Relaxed crystal structures

Mn4Si7 (P-4c2), no spin, relaxed in r2SCAN:
{"group": "P-4c2", "cell": {"a": 5.456, "c": 17.149}, "sites": [["Mn", "2c", 0, 0, 0], ["Mn", "4i", 0.5, 0, 0.065], ["Mn", "4h", 0.5, 0.5, 0.1303], ["Mn", "4i", 0, 0.5, 0.1914], ["Mn", "2a", 0, 0, 0.25], ["Si", "8j", 0.1558, 0.1972, 0.1134], ["Si", "8j", 0.3223, 0.8409, 0.1828], ["Si", "4e", 0.3342, 0.3342, 0.25], ["Si", "8j", 0.3464, 0.2279, 0.9603]]}
